Relaxed surfaces of Y2IrGe6 (Cmce)

Miller indices refer to the conventional cell with roughly a = 8.1 Å, b = 8.0 Å, c = 21.5 Å. A slab's termination, or an adsorbate's site, needn't be the most stable one. Unless it was free, the lattice is the bulk crystal's, which may come from another functional.

A (001) slab (24 Ge, 4 Ir and 8 Y atoms), relaxed in r2SCAN:
36
Lattice="5.6814 0 0 -0.0781 5.6808 0 0 0 34.8901" pbc="T T F"
Ge 0.849 0.861 7.634
Ge 3.381 3.428 7.592
Ge 3.291 0.977 8.077
Ge 0.932 3.304 8.077
Ir 4.912 4.98 8.722
Y 4.949 2.138 10.275
Y 2.07 4.978 10.275
Ge 2.138 2.167 11.084
Ge 4.891 4.959 11.188
Ge 0.724 0.734 12.625
Ge 3.485 3.533 12.813
Y 3.537 0.687 13.782
Y 0.639 3.547 13.782
Ir 0.679 0.689 15.019
Ge 2.225 2.256 16.196
Ge 4.786 2.25 16.202
Ge 2.184 4.817 16.202
Ge 4.747 4.812 16.213
Ge 1.945 1.972 18.677
Ge 5.064 1.977 18.688
Ge 1.907 5.091 18.688
Ge 5.027 5.097 18.694
Ir 3.481 3.529 19.871
Y 3.518 0.706 21.108
Y 0.658 3.528 21.108
Ge 0.683 0.692 22.077
Ge 3.526 3.575 22.265
Ge 2.09 2.119 23.703
Ge 4.939 5.008 23.806
Y 4.95 2.137 24.616
Y 2.069 4.979 24.616
Ir 2.111 2.14 26.168
Ge 3.812 0.464 26.813
Ge 0.411 3.818 26.813
Ge 0.579 0.587 27.298
Ge 3.651 3.701 27.256

A (112) slab (72 Ge, 12 Ir and 24 Y atoms), relaxed in r2SCAN with the first 41 atoms held:
108
Lattice="5.6814 0 0 0.1562 24.8203 0 0 0 29.7262" pbc="T T F"
Ge 4.891 16.743 11.975
Y 3.397 2.626 12.715
Ge 4.85 5.661 12.701
Ge 1.966 24.719 12.745
Ge 5.083 24.71 12.75
Y 1.972 6.591 13.142
Ge 0.442 9.328 13.108
Ge 3.56 9.319 13.113
Ge 0.519 3.556 13.157
Ge 0.634 17.295 13.883
Ge 0.714 11.654 14.003
Ge 3.282 11.656 13.999
Y 4.852 14.394 13.965
Ge 2.203 21.206 14.141
Ge 4.767 21.205 14.131
Y 3.47 18.342 14.423
Ge 2.048 15.293 14.465
Ir 3.347 0.251 14.68
Ir 0.624 19.425 14.968
Ge 1.934 4.246 15.125
Y 0.513 1.324 15.245
Ge 0.403 8.153 15.391
Ge 3.516 8.151 15.394
Ge 1.931 23.286 15.514
Ge 5.044 23.284 15.517
Y 4.778 5.293 15.663
Ge 3.357 2.372 15.783
Ir 4.823 12.012 15.94
Ir 1.943 6.366 16.228
Ge 3.399 16.145 16.443
Y 1.977 13.095 16.486
Ge 0.68 10.232 16.777
Ge 3.244 10.231 16.767
Y 0.595 17.044 16.944
Ge 2.165 19.782 16.909
Ge 4.733 19.783 16.905
Ge 4.813 14.142 17.025
Y 3.319 0.026 17.766
Ge 4.772 3.061 17.751
Ge 1.887 22.118 17.796
Ge 5.005 22.109 17.801
Ge 4.956 8.212 7.537
Ge 1.792 3.255 7.676
Ge 5.03 3.261 7.699
Y 3.464 5.626 7.695
Ge 3.615 11.714 7.912
Ge 0.621 6.117 8.021
Ge 0.574 11.872 8.045
Y 2.005 9.201 8.12
Ge 0.713 14.303 8.787
Ge 0.576 19.757 8.813
Y 5.065 16.997 9.047
Ge 3.209 13.85 9.165
Ge 4.824 23.7 9.292
Ge 2.23 17.991 9.391
Y 3.53 20.886 9.4
Ge 2.299 23.708 9.417
Ir 3.401 2.892 9.562
Ir 0.7 21.915 9.915
Ge 1.964 6.84 10.08
Y 0.588 4.047 10.339
Ge 0.457 10.746 10.343
Ge 3.578 10.75 10.328
Ge 4.956 1.13 10.368
Ge 1.816 1.153 10.383
Y 4.855 7.853 10.566
Ge 3.445 4.994 10.73
Ir 4.871 14.615 10.856
Ir 2.014 8.967 11.189
Y 2.056 15.707 11.392
Ge 3.527 18.747 11.441
Ge 0.719 12.843 11.698
Ge 3.278 12.83 11.735
Ge 4.805 22.386 11.833
Y 0.694 19.606 11.889
Ge 2.256 22.363 11.851
Ge 0.446 0.95 18.213
Y 1.882 3.894 18.213
Ge 0.37 6.743 18.208
Ge 3.483 6.729 18.206
Ge 0.588 14.736 18.91
Y 4.77 11.865 19.026
Ge 0.632 9.101 19.077
Ge 3.19 9.115 19.051
Ge 4.688 18.472 19.075
Ge 2.167 18.518 19.216
Y 3.444 15.665 19.397
Ge 1.955 12.751 19.477
Ir 3.469 22.435 19.746
Ir 0.63 16.821 20.153
Y 0.626 23.52 20.24
Ge 1.813 20.718 20.256
Ge 3.458 5.536 20.526
Ge 4.909 20.586 20.544
Ge 1.716 1.405 20.583
Y 4.622 2.537 20.629
Ge 0.308 5.552 20.572
Ir 1.869 3.745 20.849
Ge 3.628 24.583 20.85
Ir 4.728 9.572 21.004
Ge 3.125 7.793 21.475
Y 1.905 10.619 21.527
Ge 3.238 13.519 21.534
Ge 0.593 7.804 21.617
Ge 4.65 17.95 21.659
Y 0.44 14.385 21.836
Ge 2.306 16.725 22.036
Ge 4.88 11.708 22.136

A (110) slab (48 Ge, 8 Ir and 16 Y atoms), relaxed in r2SCAN:
72
Lattice="5.6814 0 0 0 22.0671 0 0 0 25.5165" pbc="T T F"
Ge 4.728 21.508 7.553
Ge 1.938 7.056 7.948
Ge 4.958 11.706 7.863
Ge 2.188 4.573 8.026
Ge 5.034 7.015 7.985
Y 2.121 12.641 8.018
Y 1.99 20.219 7.961
Ge 4.765 4.559 8.082
Ir 4.845 19.198 8.097
Ge 0.708 0.73 8.866
Ge 3.484 15.15 8.917
Y 3.528 1.871 9.059
Ge 0.68 10.128 9.132
Ir 0.666 3.111 9.216
Y 3.543 9.218 9.243
Ge 0.736 17.713 9.239
Ge 3.303 17.666 9.246
Ge 0.307 15.258 9.367
Ge 1.916 6.742 10.52
Ge 5.032 6.72 10.565
Y 4.81 20.263 10.571
Ge 1.973 21.324 10.636
Y 4.842 12.757 10.694
Ir 1.991 14 10.67
Ge 2.234 4.25 10.796
Ge 4.759 4.232 10.842
Ge 1.943 11.601 10.777
Ge 0.685 17.725 11.845
Ge 3.237 17.758 11.805
Ge 3.427 0.843 11.909
Y 0.611 1.784 11.947
Ir 3.461 7.902 12.118
Y 0.646 9.145 12.094
Ge 3.544 10.298 12.078
Ge 3.526 15.27 12.085
Ge 0.41 15.248 12.17
Ge 2.157 4.214 13.347
Ge 4.722 4.236 13.431
Ir 4.787 18.935 13.398
Y 1.921 20.178 13.422
Ge 4.705 21.331 13.439
Ge 4.822 11.877 13.608
Y 1.956 12.818 13.569
Ge 1.882 6.692 13.671
Ge 5.012 6.725 13.711
Ge 0.624 0.568 14.739
Ge 0.334 15.283 14.72
Ge 3.49 15.266 14.674
Y 3.407 1.724 14.823
Ir 0.576 2.966 14.846
Y 3.439 9.229 14.945
Ge 0.595 10.29 14.88
Ge 0.652 17.775 14.997
Ge 3.216 17.753 14.951
Ge 2.261 4.224 16.15
Ge 4.946 6.633 16.271
Ge 1.831 6.679 16.278
Ir 1.901 14.144 16.301
Y 4.705 20.252 16.273
Ge 1.887 21.161 16.385
Y 4.721 12.904 16.458
Ge 4.765 4.116 16.6
Ge 1.86 11.764 16.65
Ir 3.404 8.165 17.42
Ge 3.484 15.592 17.434
Y 0.446 1.607 17.498
Ge 0.379 15.606 17.491
Ge 3.215 18.048 17.531
Y 0.577 9.185 17.555
Ge 0.629 18.09 17.569
Ge 3.291 0.673 17.653
Ge 3.521 10.474 17.963

A (111) slab (48 Ge, 8 Ir and 16 Y atoms), relaxed in r2SCAN:
72
Lattice="5.6814 0 0 0.0781 22.7866 0 0 0 25.8402" pbc="T T F"
Y 3.539 7.174 7.836
Ge 0.604 8.192 7.877
Ge 2.104 1.984 7.998
Ge 4.693 2.069 8.046
Ge 4.886 4.579 8.253
Ge 3.349 21.378 8.406
Ge 1.691 4.34 8.674
Y 0.589 22.395 8.709
Ge 4.969 19.679 8.88
Ir 4.927 17.329 9.071
Y 2.137 18.589 9.087
Ge 3.635 13.222 9.225
Ge 2.091 9.358 9.382
Ge 0.507 13.238 9.361
Ge 3.35 15.64 9.734
Y 4.96 10.396 9.765
Ge 0.827 15.665 9.759
Ir 3.369 5.397 10.167
Ir 2.102 11.617 10.173
Y 0.554 6.564 10.437
Ge 4.627 1.526 10.55
Ge 2.075 1.551 10.568
Ge 3.35 7.716 10.775
Ge 0.558 20.502 11.051
Ge 4.916 3.877 11.322
Ge 1.788 3.882 11.421
Y 3.429 21.594 11.417
Y 4.891 17.749 11.714
Ir 0.501 0.01 11.802
Ge 3.657 12.441 11.934
Ge 0.506 12.412 11.989
Ge 2.049 18.682 12.032
Ge 3.316 14.934 12.239
Ge 0.777 14.919 12.262
Ge 4.885 8.84 12.422
Y 2.015 9.787 12.596
Y 3.354 5.918 13.244
Ge 0.484 6.865 13.419
Ge 2.053 0.771 13.601
Ge 4.592 0.786 13.579
Ge 3.398 19.81 13.808
Ge 1.712 3.264 13.906
Ge 4.863 3.294 13.851
Ir 4.868 15.695 14.038
Y 0.556 20.743 14.127
Ge 3.58 11.823 14.419
Y 2.018 16.898 14.423
Ge 0.453 11.828 14.518
Ge 4.889 17.99 14.789
Ge 2.018 7.989 15.065
Ge 0.742 14.179 15.291
Ge 3.293 14.154 15.272
Y 4.815 9.141 15.403
Ir 3.266 4.088 15.667
Ir 2 10.308 15.673
Ge 4.542 0.04 16.081
Ge 2.019 0.065 16.106
Y 0.409 5.31 16.075
Ge 4.862 2.467 16.48
Ge 3.278 6.347 16.458
Ge 1.734 2.483 16.615
Y 3.31 19.903 16.753
Ir 0.52 21.163 16.769
Ge 0.478 18.813 16.96
Y 4.858 16.097 17.131
Ge 3.678 11.365 17.166
Ge 2.098 17.114 17.434
Ge 0.483 11.126 17.587
Ge 0.676 13.636 17.794
Ge 3.265 13.722 17.842
Ge 4.765 7.513 17.964
Y 1.83 8.532 18.004
